Relaxed structures: P21/m NbSe3(10-1) on Fm-3m Cu(110)

1 cell of NbSe3(10-1) on 6 of Cu(110), with [010] along [001]; the film is strained by +2.1% and −3.6% in the plane and +0.5% along its normal. The learned potential PET-MAD placed the film on the substrate, for up to three pairs of terminations. DFT then relaxed up to 6 Å on each side of the interface, with the rest of the substrate held and the rest of the film rigid, and the same atoms of each slab alone.

The strained slab of P21/m NbSe3(10-1) alone (12 Nb and 36 Se atoms), relaxed in r2SCAN+rVV10:
48
Lattice="0 3.5694 0 -15.1436 0 0 0 0 30.72" pbc="T T F"
Se -1.21 1.784 6.612
Se -6.644 0.004 7.434
Se -9.267 0.003 7.45
Se -3.803 0.002 7.537
Se -11.758 0.002 7.738
Se -14.564 1.784 8.156
Nb -1.34 3.569 8.611
Nb -5.303 1.788 8.848
Nb -10.362 1.788 9.118
Se -2.684 1.783 10.021
Se -7.83 1.79 10.075
Se -12.759 1.786 10.37
Se -5.33 0.003 10.809
Se -10.265 0.003 11.1
Se -0.224 3.567 11.15
Nb -7.742 0.008 12.057
Nb -12.769 0.002 12.328
Nb -1.582 1.783 12.557
Se -3.491 3.548 12.958
Se -6.344 1.807 13.421
Se -14.262 1.782 13.655
Se -8.837 1.781 13.726
Se -11.434 1.792 13.776
Se -1.712 0.01 14.536
Se -4.479 1.769 16.187
Se -12.512 0.006 16.991
Se -9.894 3.548 16.953
Se -7.067 3.561 17.067
Se -14.984 3.537 17.29
Se -2.696 1.793 17.762
Nb -4.607 3.564 18.166
Nb -8.563 1.781 18.394
Nb -13.597 1.776 18.668
Se -11.076 1.78 19.612
Se -5.957 1.779 19.563
Se -0.855 1.778 19.904
Se -8.586 3.562 20.344
Se -13.509 3.561 20.637
Se -3.494 3.564 20.691
Nb -10.987 3.565 21.604
Nb -0.877 3.564 21.857
Nb -4.846 1.779 22.088
Se -6.762 3.564 22.505
Se -9.586 1.778 22.949
Se -12.119 1.781 23.238
Se -2.369 1.777 23.165
Se -14.686 1.777 23.298
Se -4.966 3.563 24.067
